Computed properties of Cu5InF8 (I-4)

Cu5InF8 was derived from Ag5InF8 (I-4; itself a constructed crystal) by replacing Ag by Cu.

Method
Our DFT code relaxed the cell in PBEsol, with our DFT code's soft PAW datasets, plane waves to 420 eV, Gaussian smearing of 0.1 eV. A copy was also relaxed with the machine-learned potential SevenNet-0.

Computing times, on virtual CPUs of a shared AMD EPYC server
Method | k-points | One run
PBEsol (our DFT code) | 6×6×6 | 65 s on 1 CPU
r2SCAN (our DFT code) | 6×6×6 | 65 s on 1 CPU
mTASK (VASP) | 6×6×6 | not given
HISS (our DFT code) | 6×6×6 | 87 s on 8 CPUs
HSE06 (our DFT code) | 6×6×6 | 80 s on 8 CPUs
SevenNet-0 | n/a | under 1 s on 1 CPU
One run is the wall time to compute the 14-atom cell from scratch, at fixed geometry with those k-points, plus any analysis of its bands, orbitals and charges, which differs between methods.

The cell's proportions changed by 22% as it relaxed. A machine-learned potential finds that this structure, once disturbed, distorts and gains at least 31 meV per atom. The relaxed crystal lies within 0.1 Å of the higher symmetry I-4m2. In a test of crystals so near a higher symmetry, about one in twenty had stopped over 1 meV per atom short of its minimum. Relaxed with PBEsol (VASP) in place of PBEsol (our DFT code), this cell has proportions that differ by 3%, so its geometry is uncertain. The density of states is a broadened average over interpolated bands, and can be 20% or more from the value at the Fermi level itself.

Structure
The crystal is tetragonal (I-4). Its primitive cell in fractional coordinates:
a, b, c = 6.172, 6.172, 6.172 Å; α, β, γ = 105.05°, 105.05°, 118.72°
F 0.2741 0.997 0.2661
F 0.9919 0.7259 0.7229
F 0.7309 0.0081 0.7339
F 0.003 0.2691 0.2771
F 0.8414 0.5905 0.2397
F 0.3983 0.1586 0.7491
F 0.3507 0.6017 0.7603
F 0.4095 0.6493 0.2509
Cu 0 0 0
Cu 0.5623 0.2954 0.2589
Cu 0.6966 0.4377 0.7331
Cu 0.0365 0.3034 0.7411
Cu 0.7046 0.9635 0.2669
In 0.25 0.75 0.5

Stability
At 0 K, PBEsol finds it unstable, with imaginary vibration at the zone centre (down to 83i cm⁻¹).

Properties
Formation energy (eV/atom): PBEsol gives −1.294, SevenNet-0 gives −1.366
Volume per atom (Å³): PBEsol gives 12.67, SevenNet-0 gives 13.85
Density of states within 0.4 eV of E_F (states/eV per atom): PBEsol gives 0.29

It has no band gap in PBEsol, and the states at the Fermi level are mainly Cu d. In VASP, PBEsol gives a volume per atom of 12.31 Å³ and a density of states within 0.4 eV of E_F of 0.33 states/eV per atom. Local-orbital vdW-DF2 in the program SIESTA disagrees on the density of states within 0.4 eV of E_F, giving 0.92 states/eV per atom. mTASK in the program VASP disagrees on the band gap, giving 0.43 eV.